Relaxed structures from a DFT study of these cases:
- the reaction O-H* + HfCl4 → O-HfCl3* + HCl at a full inhibitor layer of bis(dimethylamino)dimethylsilane (bound by SiMe2(NMe2)2 + H* → SiC4H12N* + C2H7N; 2.3 per nm²), less one molecule per cell, on hydroxylated monoclinic ZrO2(-111), with 4.5 bridging OH per nm²
- HfCl4 adsorbed on a full inhibitor layer of bis(dimethylamino)dimethylsilane (bound by SiMe2(NMe2)2 + H* → SiC4H12N* + C2H7N; 2.3 per nm²), less one molecule per cell, on hydroxylated monoclinic ZrO2(-111), with 4.5 bridging OH per nm²
- the reaction O-[C4H12NSi]* + HfCl4 → O-HfCl3* + [C4H12NSi]Cl* at a full inhibitor layer of bis(dimethylamino)dimethylsilane (bound by SiMe2(NMe2)2 + H* → SiC4H12N* + C2H7N; 2.3 per nm²), less one molecule per cell, on hydroxylated monoclinic ZrO2(-111), with 4.5 bridging OH per nm²
- HfCl4 adsorbed on a full inhibitor layer of bis(dimethylamino)dimethylsilane (bound by SiMe2(NMe2)2 + H* → SiC4H12N* + C2H7N; 2.3 per nm²) on hydroxylated monoclinic ZrO2(-111), with 4.5 bridging OH per nm²
- the reaction O-H* + HfCl4 → O-HfCl3* + HCl at a full inhibitor layer of bis(dimethylamino)dimethylsilane (bound by SiMe2(NMe2)2 + H* → SiC4H12N* + C2H7N; 2.3 per nm²) on hydroxylated monoclinic ZrO2(-111), with 4.5 bridging OH per nm²

They can include metastable forms and reference structures, such as a clean host or a free molecule. Learned potentials proposed many of the starting structures, and made any amorphous part.

A slab (C8Cl3H33HfN2O78Si2Zr36), relaxed in r2SCAN+rVV10 with the first 45 atoms held:
163
Lattice="11.9703 0 0 -4.9808 11.1149 0 0 0 27.5" pbc="T T F"
H 0.136 2.003 6.001
H 6.455 5.707 6.001
H 0.808 9.414 6
H 7.439 2.711 6.131
H 1.79 6.416 6.131
H -3.862 10.115 6.135
O -0.314 2.757 6.399
O 6.005 6.461 6.4
O 0.357 10.167 6.4
O 7.946 3.331 6.665
O 2.297 7.037 6.664
O -3.355 10.739 6.665
O 10.665 0.424 7.316
O 5.014 4.129 7.315
O -0.636 7.834 7.316
O 4.149 0.677 7.63
O 8.146 0.699 7.563
Zr 9.684 2.355 7.648
O -1.501 4.382 7.631
O 2.496 4.404 7.561
Zr 4.033 6.059 7.648
O -3.155 8.109 7.562
O 4.819 8.087 7.63
Zr -1.617 9.764 7.647
Zr 3.741 2.632 8.046
Zr -1.91 6.337 8.046
Zr 4.411 10.042 8.046
Zr 6.226 0.108 8.101
Zr 0.575 3.813 8.1
Zr 6.894 7.518 8.101
O 1.751 2.014 8.175
O 8.07 5.719 8.178
O 2.42 9.424 8.178
Zr 0.501 0.4 8.405
Zr 6.821 4.106 8.405
Zr 1.17 7.811 8.405
O 5.89 2.14 8.743
O 0.24 5.845 8.743
O 6.559 9.55 8.743
O -0.659 2.231 9.026
O 5.661 5.936 9.027
O 0.01 9.641 9.027
O 8.57 3.07 9.241
O 2.919 6.775 9.241
O -2.731 10.48 9.241
O 3.788 2.985 9.987
O -1.864 6.697 9.994
O 4.456 10.398 9.986
O 6.666 0.172 10.307
O 1.023 3.875 10.314
O 7.348 7.588 10.317
O 0.25 0.309 10.541
O 6.575 4.028 10.542
O 0.915 7.726 10.535
Zr 5.554 2.03 10.848
Zr -0.101 5.735 10.859
Zr 6.226 9.435 10.851
O 4.258 0.464 11.128
O -1.395 4.17 11.099
O 4.921 7.88 11.097
Zr -0.268 2.318 11.165
Zr 6.054 6.035 11.164
Zr 0.4 9.726 11.151
Zr 8.62 3.54 11.271
Zr 2.965 7.244 11.268
Zr -2.684 10.934 11.275
O 9.732 1.736 11.379
O 4.083 5.444 11.382
O -1.569 9.138 11.375
Zr 8.428 0.163 11.565
Zr 2.778 3.87 11.568
Zr -2.858 7.564 11.598
O 1.814 1.829 11.906
O 8.136 5.568 11.914
O 2.454 9.266 11.898
O 7.296 1.982 12.062
O 1.649 5.694 12.065
O -4.009 9.386 12.091
O 4.592 3.016 12.416
O -1.054 6.701 12.448
O 5.246 10.417 12.416
O -0.235 2.682 13.183
O 6.094 6.405 13.185
O 0.375 10.037 13.205
O 8.898 3.599 13.486
O 3.251 7.322 13.494
O -2.385 10.956 13.53
O 8.086 0.019 13.659
O 2.442 3.735 13.651
O -3.12 7.483 13.725
Zr 1.495 1.738 14.044
Zr 7.81 5.444 14.049
Zr 2.166 9.147 14.047
Zr 7.716 1.999 14.349
Zr 2.052 5.693 14.349
O 5.703 1.46 14.431
Zr 4.56 3.305 14.371
Zr -1.052 6.918 14.447
O 6.336 8.854 14.42
Zr -3.676 9.412 14.381
Zr 5.208 10.687 14.376
O 0.258 0.142 14.544
O 0.04 5.136 14.46
O 0.942 7.545 14.528
O 6.603 3.852 14.554
Zr -0.567 11.05 14.709
O 9.814 1.593 14.788
Zr -1.3 3.545 14.766
O 4.167 5.311 14.782
Zr 5.009 7.269 14.761
O 3.304 1.774 15.06
O -2.358 5.408 15.085
O 3.964 9.154 15.114
O -1.52 9.066 15.226
O 0.504 2.727 15.705
O 6.798 6.44 15.71
O 1.176 10.162 15.695
H 1.032 3.432 16.123
H 7.297 7.153 16.15
H 1.69 10.849 16.155
O 2.057 5.22 16.348
O 7.705 1.549 16.355
O -3.805 8.921 16.423
H 11.112 0.597 16.8
H 5.434 4.286 16.782
H 2.115 7.885 16.947
H 7.838 4.209 16.971
H 4.82 10.501 16.995
H 4.124 3.083 17.072
N 9.73 3.261 17.207
Cl -0.715 6.966 17.247
N 4.034 6.985 17.194
Hf -2.107 8.967 17.237
C 10.23 0.32 17.384
Si 8.915 1.661 17.436
C 4.57 4.032 17.402
H 9.163 5.298 17.4
Si 3.252 5.366 17.44
H 3.409 9.007 17.364
Cl 3.741 0.101 17.452
C 3.017 8.01 17.547
C 8.742 4.311 17.573
H -0.551 4.339 17.912
H 5.695 8.135 17.862
H -0.384 2.58 17.984
H 5.917 6.386 17.978
C -1.079 3.406 18.12
C 5.193 7.189 18.097
H 10.577 0.069 18.39
H 4.949 3.828 18.408
H 8.469 4.229 18.632
H 2.74 7.931 18.605
C 8.138 1.591 19.131
C 2.47 5.306 19.132
H 4.873 7.237 19.144
H 7.255 2.228 19.202
H -1.407 3.438 19.166
H 1.571 5.923 19.191
H 7.809 0.564 19.315
H 2.172 4.273 19.334
Cl -2.741 8.673 19.524
H 8.826 1.857 19.937
H 3.149 5.604 19.935

A slab (C8H34N2O78Si2Zr36), relaxed in r2SCAN+rVV10 with the first 45 atoms held:
160
Lattice="11.9703 0 0 -4.9808 11.1149 0 0 0 27.5" pbc="T T F"
H 0.136 2.003 6.001
H 6.455 5.707 6.001
H 0.808 9.414 6
H 7.439 2.711 6.131
H 1.79 6.416 6.131
H -3.862 10.115 6.135
O -0.314 2.757 6.399
O 6.005 6.461 6.4
O 0.357 10.167 6.4
O 7.946 3.331 6.665
O 2.297 7.037 6.664
O -3.355 10.739 6.665
O 10.665 0.424 7.316
O 5.014 4.129 7.315
O -0.636 7.834 7.316
O 4.149 0.677 7.63
O 8.146 0.699 7.563
Zr 9.684 2.355 7.648
O -1.501 4.382 7.631
O 2.496 4.404 7.561
Zr 4.033 6.059 7.648
O -3.155 8.109 7.562
O 4.819 8.087 7.63
Zr -1.617 9.764 7.647
Zr 3.741 2.632 8.046
Zr -1.91 6.337 8.046
Zr 4.411 10.042 8.046
Zr 6.226 0.108 8.101
Zr 0.575 3.813 8.1
Zr 6.894 7.518 8.101
O 1.751 2.014 8.175
O 8.07 5.719 8.178
O 2.42 9.424 8.178
Zr 0.501 0.4 8.405
Zr 6.821 4.106 8.405
Zr 1.17 7.811 8.405
O 5.89 2.14 8.743
O 0.24 5.845 8.743
O 6.559 9.55 8.743
O -0.659 2.231 9.026
O 5.661 5.936 9.027
O 0.01 9.641 9.027
O 8.57 3.07 9.241
O 2.919 6.775 9.241
O -2.731 10.48 9.241
O 3.798 3.017 9.985
O -1.838 6.746 9.974
O 4.462 10.436 9.986
O 6.679 0.186 10.303
O 1.03 3.89 10.319
O 7.346 7.597 10.304
O 0.249 0.328 10.537
O 6.56 4.019 10.548
O 0.923 7.729 10.541
Zr 5.554 2.026 10.849
Zr -0.097 5.737 10.844
Zr 6.226 9.452 10.847
O 4.241 0.457 11.02
O -1.405 4.167 11.014
O 4.92 7.887 11.03
Zr 0.415 9.731 11.146
Zr -0.284 2.338 11.168
Zr 6.046 6.039 11.173
Zr 8.616 3.555 11.27
Zr 2.98 7.277 11.266
Zr -2.681 10.953 11.267
O 9.74 1.747 11.427
O 4.09 5.435 11.434
O -1.529 9.138 11.468
Zr 8.418 0.168 11.588
Zr 2.778 3.86 11.572
Zr -2.881 7.576 11.555
O 1.785 1.856 11.904
O 8.122 5.586 11.87
O 2.49 9.294 11.895
O 7.294 1.988 12.081
O 1.655 5.697 12.086
O -4 9.41 12.061
O 4.501 2.87 12.447
O -1.16 6.546 12.416
O 5.246 10.41 12.428
O 0.55 10.367 13.127
O -0.207 2.828 13.211
O 6.095 6.501 13.176
O 3.377 7.379 13.429
O 8.971 3.637 13.461
O -2.349 11.028 13.478
O 8.129 0.081 13.717
O 2.468 3.796 13.692
O -3.142 7.504 13.662
O 0.835 7.679 13.858
Zr 1.542 1.771 14.042
Zr 7.845 5.48 14.012
O 6.504 3.942 14.105
Zr 2.238 9.157 14.08
Zr 2.073 5.846 14.247
Zr 7.726 2.115 14.333
Zr -1.065 7.056 14.334
Zr 4.557 3.334 14.383
Zr -3.595 9.435 14.388
Zr 5.252 10.738 14.378
O 0.299 0.188 14.505
O 6.387 8.908 14.504
Zr -0.541 11.027 14.615
O 5.776 1.545 14.732
Zr -1.264 3.599 14.812
Zr 5.065 7.314 14.794
O 9.813 1.64 14.949
O 0.188 5.331 14.855
O 4.077 5.308 15.008
O -2.293 5.467 15.044
O -1.456 9.081 15.002
O 3.311 1.743 15.141
O 4.03 9.224 15.14
O 6.914 6.463 15.649
O 0.536 2.698 15.698
O 1.069 10.035 15.725
O 2.301 7.241 15.881
H 7.437 7.204 16.036
O 7.86 3.013 16.184
H 1.06 3.247 16.286
H 0.814 9.302 16.295
O -3.746 8.835 16.366
H -2.871 8.788 16.764
H 9.908 0.55 17.336
N 4.684 7.236 17.292
H 8.158 0.327 17.41
N 10.245 3.591 17.392
H 2.878 4.569 17.388
H 9.238 5.458 17.371
Si 2.898 7.058 17.369
Si 8.672 2.712 17.533
H 5.215 5.19 17.452
H -0.979 5.565 17.538
H 4.604 9.342 17.471
H 6.236 8.653 17.558
C 8.998 0.893 17.829
C -1.865 4.995 17.838
H -0.445 1.966 17.859
H 1.354 5.289 17.937
H 6.464 6.324 17.944
C 5.192 8.512 17.851
C 2.444 5.361 18.003
C 5.393 6.131 17.969
C -0.696 2.952 18.236
H 0.214 3.556 18.239
H 2.321 9.354 18.153
C 2.179 8.337 18.522
H 1.104 8.162 18.628
H 9.072 0.646 18.891
H 7.453 4.412 18.892
H -1.96 5.052 18.929
H 5.133 8.51 18.947
C 7.743 3.368 19.014
H 2.726 5.179 19.042
H 5.079 6.042 19.017
H 6.828 2.783 19.14
H -1.032 2.874 19.28
H 2.615 8.279 19.523
H 8.317 3.278 19.94

A slab (C8Cl4H34HfN2O78Si2Zr36), relaxed in r2SCAN+rVV10 with the first 45 atoms held:
165
Lattice="11.9703 0 0 -4.9808 11.1149 0 0 0 27.5" pbc="T T F"
H 0.136 2.003 6.001
H 6.455 5.707 6.001
H 0.808 9.414 6
H 7.439 2.711 6.131
H 1.79 6.416 6.131
H -3.862 10.115 6.135
O -0.314 2.757 6.399
O 6.005 6.461 6.4
O 0.357 10.167 6.4
O 7.946 3.331 6.665
O 2.297 7.037 6.664
O -3.355 10.739 6.665
O 10.665 0.424 7.316
O 5.014 4.129 7.315
O -0.636 7.834 7.316
O 4.149 0.677 7.63
O 8.146 0.699 7.563
Zr 9.684 2.355 7.648
O -1.501 4.382 7.631
O 2.496 4.404 7.561
Zr 4.033 6.059 7.648
O -3.155 8.109 7.562
O 4.819 8.087 7.63
Zr -1.617 9.764 7.647
Zr 3.741 2.632 8.046
Zr -1.91 6.337 8.046
Zr 4.411 10.042 8.046
Zr 6.226 0.108 8.101
Zr 0.575 3.813 8.1
Zr 6.894 7.518 8.101
O 1.751 2.014 8.175
O 8.07 5.719 8.178
O 2.42 9.424 8.178
Zr 0.501 0.4 8.405
Zr 6.821 4.106 8.405
Zr 1.17 7.811 8.405
O 5.89 2.14 8.743
O 0.24 5.845 8.743
O 6.559 9.55 8.743
O -0.659 2.231 9.026
O 5.661 5.936 9.027
O 0.01 9.641 9.027
O 8.57 3.07 9.241
O 2.919 6.775 9.241
O -2.731 10.48 9.241
O 3.792 2.993 10.004
O -1.838 6.733 9.973
O 4.459 10.429 9.982
O 6.669 0.186 10.312
O 1.043 3.893 10.324
O 7.339 7.581 10.298
O 0.247 0.328 10.536
O 6.561 4.016 10.545
O 0.921 7.731 10.544
Zr -0.083 5.732 10.844
Zr 6.221 9.443 10.846
Zr 5.543 2.04 10.873
O -1.405 4.172 11.009
O 4.243 0.458 11.086
O 4.926 7.88 11.067
Zr -0.271 2.347 11.152
Zr 6.043 6.029 11.175
Zr 0.408 9.738 11.164
Zr 8.619 3.552 11.264
Zr 2.975 7.259 11.261
Zr -2.691 10.938 11.256
O 9.744 1.752 11.419
O 4.079 5.435 11.391
O -1.539 9.131 11.444
Zr -2.884 7.563 11.547
Zr 8.427 0.175 11.565
Zr 2.799 3.862 11.615
O 1.802 1.848 11.898
O 8.114 5.567 11.87
O 2.487 9.289 11.89
O -4.011 9.385 12.035
O 7.295 1.984 12.091
O 1.658 5.707 12.094
O -1.14 6.564 12.413
O 5.245 10.42 12.418
O 4.588 2.94 12.507
O -0.18 2.869 13.17
O 6.051 6.362 13.203
O 0.518 10.268 13.191
O 3.358 7.369 13.437
O 8.954 3.645 13.475
O -2.434 10.965 13.457
O -3.185 7.453 13.64
O 8.127 0.058 13.688
O 2.468 3.811 13.713
Zr 1.494 1.756 14.011
Zr 7.816 5.454 14.017
O 0.851 7.67 14.015
Zr 2.245 9.154 14.033
Zr 7.807 2.041 14.334
Zr 2.086 5.846 14.297
Zr -1.087 7.014 14.336
O 6.6 3.814 14.446
O 6.341 8.859 14.423
Zr -3.657 9.375 14.377
Zr 5.243 10.723 14.375
O 0.27 0.156 14.5
Zr 4.548 3.339 14.508
Zr -0.727 10.923 14.619
O 9.882 1.68 14.808
Zr -1.229 3.629 14.785
O 0.172 5.283 14.783
Zr 5.036 7.289 14.844
O 5.726 1.369 14.873
O -1.497 8.998 14.908
O 3.274 1.732 14.974
O 4.105 5.307 14.991
O -2.319 5.456 15.07
O 4.003 9.21 15.116
O 6.899 6.457 15.645
O 0.52 2.669 15.699
O 1.249 10.133 15.866
O 2.377 7.058 16.007
H 7.418 7.169 16.08
H 1.076 3.227 16.25
O 7.812 1.708 16.336
O -3.806 8.851 16.348
H 1.013 9.411 16.468
Hf 6.183 0.984 16.924
H -2.998 8.957 16.862
H 11.305 0.52 16.95
H 8.642 4.818 17.041
H 9.575 0.86 17.316
Cl 5.036 3.123 17.268
H -1.237 5.939 17.285
N 4.755 7.414 17.332
Cl -1.183 10.988 17.254
N -1.481 3.854 17.417
H 0.285 5.045 17.394
H 6.059 9.071 17.449
H 4.335 9.499 17.353
Si 3.006 6.996 17.502
H 2.755 4.51 17.583
C 10.587 0.827 17.718
H 8.491 3.184 17.717
H 5.624 5.517 17.749
C 9.058 4.109 17.757
C -0.739 5.089 17.758
C 5.05 8.8 17.773
H 1.637 2.28 17.936
C 5.645 6.534 18.125
H 6.668 6.907 18.062
C 2.795 5.331 18.299
H 2.273 9.254 18.344
Si -0.854 2.461 18.378
H 10.627 0.115 18.544
H 1.081 7.982 18.634
C 2.153 8.208 18.616
C 0.96 2.458 18.772
H 8.974 4.534 18.761
H -0.733 5.263 18.842
H 1.854 5.356 18.851
H 5.007 8.872 18.866
H 3.575 5.079 19.017
Cl 6.848 0.534 19.17
H 5.354 6.544 19.182
H 1.283 3.339 19.323
H 1.083 1.606 19.448
H 2.506 8.119 19.647
Cl 10.264 2.681 20.27
